Relaxed surfaces of CdF2 (Fm-3m)

Miller indices refer to the conventional cell with roughly a = 5.4 Å. A slab's termination, or an adsorbate's site, needn't be the most stable one. Unless it was free, the lattice is the bulk crystal's, which may come from another functional.

A (210) slab (7 Cd and 14 F atoms), relaxed in r2SCAN:
21
Lattice="5.3885 0 0 -2.6943 6.0246 0 0 0 22.8144" pbc="T T F"
F 1.621 5.055 7.303
Cd 0.364 3.516 8.023
F 1.508 1.672 8.295
F 4.276 1.963 8.547
Cd -0.003 0.057 8.971
F -1.111 4.514 9.322
F 1.583 4.193 9.815
Cd 2.734 2.301 10.165
F 1.29 0.658 10.774
F 4.005 0.549 10.95
Cd 0 4.82 11.407
F -1.311 3.066 11.865
F 1.404 2.957 12.041
Cd -0.04 1.313 12.65
F -1.583 5.446 13
F 1.111 5.126 13.492
Cd 2.697 3.557 13.843
F 3.807 1.652 14.267
F 1.187 1.942 14.519
Cd 2.33 0.098 14.792
F -1.621 4.584 15.511

A (210) slab with CO added as an adsorbate (1 C, 7 Cd, 14 F and 1 O atoms), relaxed in r2SCAN with the first 13 atoms held:
23
Lattice="5.3885 0 0 -2.6943 6.0246 0 0 0 22.8144" pbc="T T F"
F 1.621 5.055 6.053
Cd 0.364 3.516 6.773
F 1.508 1.672 7.045
F 4.276 1.963 7.297
Cd -0.003 0.057 7.721
F -1.111 4.514 8.072
F 1.583 4.193 8.565
Cd 2.734 2.301 8.915
F 1.29 0.658 9.524
F 4.005 0.549 9.7
Cd 0 4.82 10.157
F -1.311 3.066 10.615
F 1.404 2.957 10.791
Cd -0.033 1.294 11.413
F -1.516 5.459 11.786
F 1.154 5.179 12.198
Cd 2.702 3.57 12.563
F 3.846 1.71 13.022
F 1.22 1.931 13.297
Cd 2.378 0.097 13.589
F -1.819 4.67 14.298
C 0.889 5.13 15.46
O 1.227 4.522 16.338
